Relaxed point defects in Ti33GeSi14 (F222)

Each is one defect in a periodic cell, named by the atoms that it adds and removes. Nearby atoms may have rearranged, and its site needn't be the most stable one. Unless it was free, the lattice is the bulk crystal's, which may come from another functional.

One Ti vacancy (GeSi14Ti32), relaxed in r2SCAN:
47
Lattice="0 0 9.9595 8.6815 0 -4.9798 0 8.6816 4.9798" pbc="T T T"
Ti 5.153 2.116 -1.275
Ti 7.832 2.124 -1.278
Si 8.664 4.307 -0.028
Ti 6.495 0.789 1.222
Ti 0.794 2.106 1.242
Ti 3.461 2.111 1.2
Ti 6.507 3.46 1.201
Ti 5.185 6.477 1.199
Ti 7.852 6.482 1.242
Ge 4.323 4.294 2.462
Si 8.66 4.294 2.462
Si 8.664 8.635 2.462
Ti 2.151 0.789 3.702
Ti 5.185 2.11 3.725
Ti 7.853 2.106 3.683
Ti 2.14 3.46 3.723
Ti 6.507 5.128 3.723
Ti 0.794 6.482 3.682
Ti 3.461 6.478 3.725
Ti 6.495 7.798 3.702
Si 4.323 4.294 4.986
Si 8.664 4.281 4.952
Si 4.316 8.635 4.952
Si 8.664 8.635 4.952
Ti 6.509 0.761 6.222
Ti 0.814 2.124 6.202
Ti 3.493 2.116 6.199
Ti 6.5 3.437 6.198
Ti 2.146 5.151 6.198
Ti 5.153 6.472 6.199
Ti 7.832 6.464 6.202
Ti 2.137 7.828 6.222
Si 4.323 4.294 7.442
Si 8.668 4.294 7.442
Si 4.323 8.642 7.442
Si 8.664 8.635 7.442
Ti 2.137 0.761 8.662
Ti 2.146 3.437 8.685
Ti 6.5 5.15 8.685
Ti 0.814 6.464 8.682
Ti 3.493 6.472 8.684
Ti 6.509 7.827 8.662
Si 4.323 4.294 9.898
Si 4.33 8.635 9.932
Ti 2.14 5.128 11.161
Ti 2.151 7.798 11.181
Si 4.323 8.628 12.422
